Relaxed structures from a DFT study of these cases:
- bulk polar (Pca21) Hf0.5Zr0.5O2; ordered alloy, stress-free
- bulk rock-salt TiN; stress-free
- a shorted capacitor of polar (Pca21) Hf0.5Zr0.5O2 (001) between Ti-ended TiN(111) electrodes; 8 cation planes thick, ordered alloy, rock-salt TiN strained to fit the film, abrupt single-domain model

They can include metastable forms, forms that only their symmetry keeps from distorting, and reference structures, such as a clean host or a free molecule. Many lattices were held, and may come from another functional. Learned potentials proposed many of the starting structures, and made any amorphous part.

A periodic stack of film and electrode (24 Hf, 30 N, 95 O, 40 Ti and 24 Zr atoms), relaxed in r2SCAN+rVV10 with its third lattice vector free:
213
Lattice="5.2453 0 0 0.0046 15.1053 0 0.8534 -7.5791 29.9345" pbc="T T T"
Hf 5.212 9.884 0
Zr 2.6 12.552 0.036
O 0.821 1.472 0.707
O 3.485 5.914 0.685
O 0.853 6.545 0.731
O 3.445 0.816 0.804
O 3.506 10.956 0.794
O 0.866 11.506 0.777
O 4.095 3.471 1.04
O 1.459 3.903 1.056
O 4.124 8.532 1.111
O 1.473 13.928 1.112
O 1.486 8.919 1.215
O 4.146 13.584 1.189
Hf 0.202 2.504 2.4
Zr 2.83 4.877 2.397
Zr 2.839 -0.168 2.488
Hf 0.24 7.554 2.465
Zr 2.849 9.911 2.497
Hf 0.228 12.579 2.468
O 4.584 0.866 3.248
O 1.935 1.517 3.185
O 4.59 5.885 3.189
O 1.963 6.546 3.201
O 1.985 11.597 3.222
O 4.62 10.912 3.25
O 3.877 3.513 3.645
O 1.236 3.874 3.653
O 3.91 8.53 3.706
O 1.265 8.909 3.746
O 3.905 13.566 3.734
O 1.251 13.945 3.714
Hf 5.135 4.852 4.946
Hf 5.129 -0.179 4.996
Zr 2.511 2.498 4.956
Zr 2.519 7.535 4.997
Hf 5.146 9.891 5.011
Zr 2.521 12.578 5.016
O 3.375 0.8 5.704
O 0.759 1.494 5.728
O 3.394 5.839 5.692
O 0.761 6.524 5.733
O 3.388 10.871 5.719
O 0.765 11.564 5.759
O 4.102 3.483 6.208
O 1.454 3.871 6.21
O 4.093 -1.55 6.274
O 1.445 -1.162 6.261
O 4.099 8.519 6.26
O 1.461 8.901 6.272
Zr 2.845 -0.174 7.528
Hf 0.217 2.51 7.499
Zr 2.836 4.855 7.489
Hf 0.234 7.555 7.516
Zr 2.85 9.909 7.535
Hf 0.233 12.595 7.54
O 1.979 1.537 8.205
O 4.591 5.885 8.248
O 1.971 6.555 8.248
O 1.988 11.609 8.245
O 4.592 0.837 8.265
O 4.616 10.902 8.268
O 3.902 3.504 8.739
O 3.913 -1.537 8.811
O 1.268 -1.142 8.803
O 1.262 3.885 8.753
O 3.918 8.535 8.797
O 1.274 8.915 8.805
Zr 2.528 2.475 10.025
Hf 5.146 4.866 10
Zr 2.504 -2.509 10.078
Hf 5.112 -0.19 10.084
Zr 2.531 7.547 10.052
Hf 5.145 9.887 10.057
O 0.727 1.534 10.7
O 3.399 0.826 10.833
O 3.409 5.868 10.777
O 0.782 6.517 10.826
O 3.394 10.869 10.778
O 0.772 11.555 10.793
O 4.097 3.519 11.237
O 1.412 -1.159 11.328
O 1.454 3.873 11.292
O 4.126 8.52 11.346
O 1.479 8.895 11.347
O 4.053 -1.571 11.352
Hf 5.47 2.546 12.495
Hf 5.48 -2.51 12.577
Zr 2.866 4.852 12.551
Hf 5.525 7.551 12.593
Zr 2.892 9.903 12.593
Zr 2.848 -0.205 12.694
O 1.886 1.516 13.12
O 2 11.597 13.325
O 4.618 5.88 13.376
O 1.99 6.524 13.389
O 4.646 10.867 13.355
O 3.99 3.452 13.708
O 1.204 -1.14 13.85
O 1.355 3.834 13.828
O 4.001 -1.643 13.884
O 4.006 8.488 13.889
O 1.376 8.924 13.896
Zr 2.656 2.238 14.918
Zr 2.447 -2.411 15.104
Hf 5.217 4.781 15.055
Hf 5.148 9.846 15.124
Hf 4.843 -0.176 15.164
Zr 2.556 7.557 15.169
O 1.021 1.194 15.94
O 3.83 -3.895 16.024
O 1.182 -3.876 16.063
O 3.9 3.669 16.127
O 1.263 6.123 16.067
O 3.905 6.186 16.118
O 1.027 -1.412 16.341
O 1.273 3.612 16.391
O 1.237 8.691 16.423
O 3.905 8.705 16.409
O 3.736 -1.409 16.544
O 3.773 1.193 16.492
Zr 2.238 -0.004 17.259
Hf 5.12 -2.841 17.41
Hf 5.123 2.569 17.437
Zr 2.585 4.913 17.414
Hf 5.231 7.287 17.376
Zr 2.578 10.008 17.539
O 0.777 -4.441 18.654
O 3.432 -3.194 18.673
O 0.866 1.22 18.683
O 3.405 2.901 18.671
O 0.733 -1.619 18.864
O 3.339 -0.125 18.957
Ti 4.233 4.43 19.941
Ti 4.258 -4.656 20.003
Ti 1.701 2.923 19.985
Ti 1.587 5.989 19.967
Ti 4.188 7.456 20.043
Ti 1.546 9.022 20.037
Ti 1.642 -3.133 20.074
Ti 4.211 -1.632 20.118
Ti 1.571 -0.121 20.145
Ti 4.202 1.396 20.08
N 5.133 2.912 21.115
N 2.486 4.442 21.113
N 5.095 5.953 21.079
N 2.434 7.482 21.089
N 2.488 -4.635 21.18
N 5.115 -3.128 21.179
N 2.465 -1.62 21.227
N 5.074 -0.117 21.216
N 2.479 1.408 21.183
N 5.065 8.965 21.152
Ti 3.356 2.934 22.323
Ti 0.715 4.441 22.278
Ti 3.343 5.942 22.28
Ti 0.725 7.453 22.316
Ti 3.33 8.965 22.333
Ti 0.699 -4.625 22.369
Ti 3.357 -3.127 22.385
Ti 0.741 -1.619 22.406
Ti 3.366 -0.1 22.385
Ti 0.744 1.412 22.355
N 4.235 4.441 23.53
N 1.593 5.95 23.543
N 4.22 -4.634 23.605
N 1.605 -3.129 23.617
N 4.227 -1.619 23.623
N 1.599 -0.097 23.622
N 4.23 1.412 23.587
N 1.614 2.924 23.556
N 4.207 7.461 23.56
N 1.589 8.97 23.578
Ti 5.1 -6.142 24.817
Ti 2.481 -4.634 24.845
Ti 2.488 1.404 24.836
Ti 5.092 2.916 24.802
Ti 2.48 4.452 24.759
Ti 5.064 5.956 24.771
Ti 2.466 7.454 24.799
Ti 5.093 -3.128 24.876
Ti 2.481 -1.605 24.869
Ti 5.1 -0.101 24.872
N 0.759 4.438 25.939
N 3.325 -6.143 26.018
N 0.752 -4.625 26.037
N 5.965 1.407 26.039
N 3.377 2.938 25.954
N 3.332 5.941 25.959
N 5.934 7.462 26.005
N 3.37 -3.137 26.088
N 5.96 -1.598 26.062
N 3.346 -0.098 26.053
Ti 4.258 4.433 27.027
Ti 4.267 -4.685 27.142
Ti 1.625 -3.095 27.133
Ti 1.658 2.928 27.054
Ti 1.6 5.962 27.061
Ti 4.133 7.446 27.124
Ti 1.535 -6.128 27.158
Ti 4.231 -1.616 27.183
Ti 1.622 -0.097 27.202
Ti 4.18 1.44 27.172
O 5.174 3.017 28.239
O 2.547 4.462 28.228
O 5.086 -6.284 28.394
O 2.304 7.383 28.406
O 2.307 1.505 28.509
O 4.964 5.971 28.462
Hf 5.948 7.43 29.835
Zr 3.406 -5.127 29.867
Hf 6.029 -2.637 29.893
Zr 3.386 -0.057 29.873
